Relaxed structures: GaP/GaAs on In0.25Ga0.75P(110)

Each layer is strained to the substrate's lattice, and an alloy is one quasirandom cell.

Bulk GaAs, strained in its (110) plane (GaAs), relaxed in r2SCAN+rVV10:
{"group": "Imm2", "cell": {"a": 3.923, "b": 4.038, "c": 5.548}, "sites": [["As", "2b", 0, 0.5, 0.2479], ["Ga", "2a", 0, 0, 0.0021]]}

A superlattice of the two layers (8 As, 16 Ga and 8 P atoms), relaxed in r2SCAN:
32
Lattice="3.923 0 0 0 5.548 0 0 0 31.3772" pbc="T T T"
P 1.962 4.161 0.958
Ga 0 5.506 0.978
P 0 1.383 2.861
Ga 1.962 2.744 2.851
P 1.962 4.157 4.753
Ga 0 5.524 4.761
P 0 1.385 6.663
Ga 1.962 2.752 6.657
P 1.962 4.159 8.561
Ga 0 5.526 8.566
P 0 1.383 10.472
Ga 1.962 2.75 10.463
P 1.962 4.156 12.366
Ga 0 5.518 12.375
P 0 1.386 14.27
Ga 1.961 2.732 14.25
Ga 0 0.043 16.209
As 1.961 4.162 16.232
As 0 1.389 18.245
Ga 1.961 2.806 18.256
Ga 0 0.025 20.267
As 1.961 4.162 20.277
As 0 1.386 22.29
Ga 1.961 2.797 22.295
Ga 0 0.023 24.31
As 1.961 4.16 24.316
As 0 1.388 26.328
Ga 1.961 2.8 26.338
Ga 0 0.033 28.349
As 1.962 4.163 28.361
As 0 1.388 30.374
Ga 1.962 2.818 30.398
